Relaxed structures from a DFT study of S at the asymmetric 31° grain boundary (-5 -3 4)/(-3 2 1) in θ-CuAl2

They can include metastable forms and reference structures, such as a clean host or a free molecule. Learned potentials proposed many of the starting structures, and made any amorphous part.

The guest in the perfect crystal (Al96Cu48S), relaxed in r2SCAN:
145
Lattice="12.9551 0 0 -0.4446 12.9475 0 -6.393 -6.3407 12.3674" pbc="T T T"
Al 3.427 2.246 0.244
Al 7.583 6.513 0.257
Al 11.604 10.844 0.311
Cu 8.547 0.089 0.402
Cu -0.243 4.38 0.386
Cu 4.013 8.627 0.425
Al 2.061 -0.153 0.523
Al 6.255 3.647 0.535
Al 10.381 7.93 0.557
Al 10.411 5.282 1.028
Al 6.271 1.003 1.057
Cu -0.252 0.215 1.172
Cu 3.95 4.524 1.169
Cu 8.104 8.839 1.183
Al 1.617 9.095 1.206
Al 9.09 2.407 1.305
Al 0.283 6.664 1.305
Al 4.581 11.05 1.422
Al 11.744 2.488 1.801
Al 2.978 6.757 1.811
Al 7.192 11.129 1.828
Cu 8.115 4.674 1.937
Cu -0.695 8.989 1.949
Cu 3.958 0.362 1.958
Al 10.412 -0.392 2.09
Al 1.633 3.94 2.08
Al 5.829 8.225 2.123
Al 5.807 5.576 2.574
Al 9.967 9.892 2.587
Cu 8.124 0.515 2.722
Al 1.613 1.339 2.684
Cu -0.684 4.81 2.71
Cu 3.51 9.137 2.734
Al 4.477 2.689 2.864
Al 8.643 6.999 2.855
Al -0.138 11.322 2.875
Al 7.134 2.781 3.338
Al 2.952 -1.532 3.373
Al -1.653 7.089 3.35
Cu -0.682 0.652 3.495
Cu 3.502 4.959 3.495
Cu 7.683 9.275 3.506
Al 5.809 -0.107 3.64
Al 9.972 4.198 3.626
Al 1.166 8.482 3.761
Al 9.975 1.55 4.122
Al 1.187 5.839 4.119
Al 5.361 10.176 4.136
Cu 7.67 5.1 4.245
Cu 3.503 0.797 4.279
Cu -1.13 9.416 4.272
Al 8.657 -1.339 4.404
Al -0.147 2.977 4.407
Al 4.03 7.289 4.415
Al -1.645 -1.253 4.887
Al 2.517 3.071 4.9
Al 6.684 7.378 4.88
Cu 7.672 0.93 5.023
Cu -1.117 5.241 5.022
Cu 3.056 9.566 5.053
Al 1.188 0.17 5.18
Al 5.358 4.489 5.157
Al 9.531 8.796 5.183
Al 1.186 -2.48 5.674
Al 5.354 1.83 5.656
Al 9.531 6.141 5.655
Cu -1.122 1.072 5.803
Cu 3.049 5.388 5.807
Cu 7.224 9.714 5.8
Al 8.201 3.258 5.927
Al -0.588 7.573 5.949
Al 4.02 -1.054 5.955
Al 6.676 -0.961 6.42
Al -2.1 3.35 6.423
Cu 7.222 5.542 6.55
Al 2.075 7.667 6.451
Cu -1.123 -3.091 6.577
Cu 3.042 1.222 6.587
Al -3.429 0.466 6.714
Al 0.749 4.773 6.706
Al 4.91 9.086 6.721
Al -3.428 -2.183 7.202
Al 0.745 2.111 7.203
Al 4.912 6.436 7.198
Cu 7.216 1.352 7.328
Cu -1.558 5.685 7.33
Cu 3.046 -2.95 7.36
Al -0.583 -0.768 7.481
Al 3.561 3.547 7.493
Al 7.749 7.87 7.464
Al 6.21 3.614 7.841
Al 2.069 -0.682 7.985
Al -2.541 7.959 7.963
Cu 7.211 -2.793 8.096
Cu -1.559 1.496 8.11
Cu 2.6 5.827 8.116
Al -3.867 5.052 8.234
Al 0.745 -3.565 8.263
Al 4.912 0.745 8.253
Al 4.905 -1.907 8.749
Al -3.872 2.406 8.73
Al 0.298 6.727 8.745
Cu -1.554 -2.652 8.88
Cu 2.599 1.637 8.898
Al -0.952 3.813 8.921
Cu 6.78 5.983 8.87
Al 7.756 -0.489 9.012
Al 3.138 8.154 9.035
Al 6.229 -4.682 9.484
Al -2.539 -0.398 9.513
Al 1.65 3.924 9.531
Cu -2.008 6.128 9.648
Cu 2.601 -2.521 9.669
Cu 6.775 1.768 9.653
Al -3.868 -3.223 9.77
Al 0.297 1.028 9.806
Al 4.423 5.371 9.791
Al -4.304 7.123 10.19
Al 0.305 -1.622 10.299
Al 4.42 2.675 10.296
Cu 6.77 -2.388 10.421
Cu -2.007 1.913 10.432
Al 6.811 4.084 10.392
Cu 2.154 6.261 10.439
Al -1.008 -4.486 10.549
Al 3.128 -0.206 10.581
Al 5.785 -0.146 11.043
Al 1.639 -4.415 11.072
Al -2.458 4.212 11.081
Cu -1.993 -2.244 11.203
Cu 2.155 2.066 11.22
Cu 6.254 6.465 11.181
Al 4.46 -2.985 11.344
Al -4.3 1.176 11.287
Al -0.104 5.657 11.366
Al -4.315 -1.398 11.847
Al 4.432 -5.624 11.859
Al -0.108 2.962 11.872
Cu 2.161 -2.096 11.988
Cu 6.25 2.138 11.984
S -4.543 4.374 11.988
Cu -2.375 6.615 11.987
Al -5.663 -4.189 12.103
Al -1.455 0.053 12.115
Al 2.633 4.404 12.13
